Relaxed surfaces of FeCoNi6 (Fm-3m)

Miller indices refer to the conventional cell with roughly a = 7.0 Å. A slab's termination, or an adsorbate's site, needn't be the most stable one. Unless it was free, the lattice is the bulk crystal's, which may come from another functional.

A (111) slab (3 Co, 3 Fe and 18 Ni atoms, net moment 28 μB), relaxed in r2SCAN with the first 8 atoms held:
24
Lattice="4.9554 0 0 -2.4777 4.2915 0 0 0 24.2552" pbc="T T F"
Fe 0 0 11.116
Ni 2.478 0 11.116
Ni -1.239 2.146 11.116
Ni 1.239 2.146 11.116
Ni 0 1.431 13.139
Co 2.478 1.431 13.139
Ni -1.239 3.576 13.139
Ni 1.239 3.576 13.139
Ni 0 1.443 7.128
Fe 2.478 1.431 7.058
Ni -1.228 3.57 7.128
Ni 1.228 3.57 7.128
Ni 1.245 0.719 9.099
Ni 3.711 0.719 9.099
Co 0 2.861 9.071
Ni 2.478 2.854 9.099
Ni 1.244 0.718 15.152
Ni 3.711 0.718 15.152
Fe 0 2.861 15.184
Ni 2.478 2.855 15.152
Co 0 0 17.129
Ni 2.478 0 17.137
Ni -1.239 2.146 17.137
Ni 1.239 2.146 17.137

A (100) slab (3 Co, 3 Fe and 18 Ni atoms, net moment 28.5 μB), relaxed in r2SCAN with the first 8 atoms held:
24
Lattice="4.9554 0 0 0 4.9554 0 0 0 22.9" pbc="T T F"
Ni 1.239 1.239 10.574
Ni 3.717 1.239 10.574
Ni 1.239 3.717 10.574
Ni 3.717 3.717 10.574
Co 0 0 12.326
Ni 2.478 0 12.326
Ni 0 2.478 12.326
Fe 2.478 2.478 12.326
Ni 1.238 1.238 7.15
Ni 3.718 1.238 7.15
Ni 1.238 3.718 7.15
Ni 3.718 3.718 7.15
Fe 0 0 8.789
Ni 2.478 0 8.826
Ni 0 2.478 8.826
Co 2.478 2.478 8.788
Ni 1.233 1.233 14.085
Ni 3.723 1.233 14.085
Ni 1.233 3.723 14.085
Ni 3.723 3.723 14.085
Ni 2.478 0 15.752
Ni 0 2.478 15.752
Co 2.478 2.478 15.82
Fe 0 0 15.869

A (331) slab (7 Co, 7 Fe and 42 Ni atoms, net moment 66.8 μB), relaxed in r2SCAN with the first 24 atoms held:
56
Lattice="4.9554 0 0 2.4777 10.8001 0 0 0 24.5903" pbc="T T F"
Fe 2.478 3.979 10.285
Ni 4.955 3.979 10.285
Ni 3.717 9.379 10.285
Ni 6.194 9.379 10.285
Co 2.478 0.568 11.089
Ni 4.955 0.568 11.089
Ni 3.717 5.968 11.089
Ni 6.194 5.968 11.089
Ni 1.239 2.558 11.893
Ni 3.717 2.558 11.893
Ni 2.478 7.958 11.893
Fe 4.955 7.958 11.893
Ni 2.478 4.547 12.697
Co 4.955 4.547 12.697
Ni 3.717 9.947 12.697
Ni 6.194 9.947 12.697
Ni 2.478 1.137 13.501
Fe 4.955 1.137 13.501
Ni 3.717 6.537 13.501
Ni 6.194 6.537 13.501
Ni 1.239 3.126 14.305
Ni 3.717 3.126 14.305
Co 2.478 8.526 14.305
Ni 4.955 8.526 14.305
Fe 4.955 6.832 7.148
Ni 1.241 1.454 7.186
Ni 3.715 1.454 7.186
Ni 2.478 6.839 7.207
Ni 2.478 3.406 7.918
Co 4.955 3.367 7.935
Ni 3.716 8.791 7.901
Ni 6.195 8.791 7.901
Ni 1.233 5.374 8.644
Ni 3.723 5.374 8.644
Fe 2.478 10.774 8.613
Ni 4.955 10.778 8.665
Ni 1.245 1.973 9.503
Ni 3.711 1.973 9.503
Co 2.478 7.41 9.466
Ni 4.955 7.375 9.472
Fe 2.478 5.115 15.135
Ni 4.955 5.111 15.089
Ni 3.722 10.525 15.095
Ni 6.189 10.525 15.095
Co 2.478 1.717 15.939
Ni 4.955 1.738 15.909
Ni 3.715 7.147 15.941
Ni 6.195 7.147 15.941
Ni 1.247 3.682 16.696
Ni 3.709 3.682 16.696
Ni 2.478 9.111 16.666
Fe 4.955 9.116 16.739
Ni 1.243 0.291 17.396
Ni 3.713 0.291 17.396
Ni 2.478 5.66 17.402
Co 4.955 5.655 17.371

A (110) slab (5 Co, 5 Fe and 30 Ni atoms, net moment 47.6 μB), relaxed in r2SCAN with the first 12 atoms held:
40
Lattice="4.9554 0 0 0 7.008 0 0 0 26.5285" pbc="T T F"
Fe 0 0 12.025
Ni 2.478 0 12.025
Co 0 3.504 12.025
Ni 2.478 3.504 12.025
Ni 1.239 1.752 13.264
Ni 3.717 1.752 13.264
Ni 1.239 5.256 13.264
Ni 3.717 5.256 13.264
Ni 0 0 14.503
Co 2.478 0 14.503
Ni 0 3.504 14.503
Fe 2.478 3.504 14.503
Fe 0 0 7.176
Ni 2.478 0 7.224
Ni 1.244 1.739 8.349
Ni 3.711 1.739 8.349
Ni 1.244 5.269 8.349
Ni 3.711 5.269 8.349
Co 2.478 0 9.526
Ni 0 3.504 9.531
Fe 2.478 3.504 9.482
Ni 0 0 9.571
Ni 1.242 1.763 10.8
Ni 3.713 1.763 10.8
Ni 1.242 5.245 10.8
Ni 3.713 5.245 10.8
Ni 1.24 1.763 15.733
Ni 3.716 1.763 15.733
Ni 1.24 5.245 15.733
Ni 3.716 5.245 15.733
Ni 2.478 0 16.941
Fe 0 0 17.003
Co 0 3.504 16.998
Ni 2.478 3.504 17
Ni 1.232 1.775 18.189
Ni 3.723 1.775 18.189
Ni 1.232 5.233 18.189
Ni 3.723 5.233 18.189
Ni 0 0 19.313
Co 2.478 0 19.279
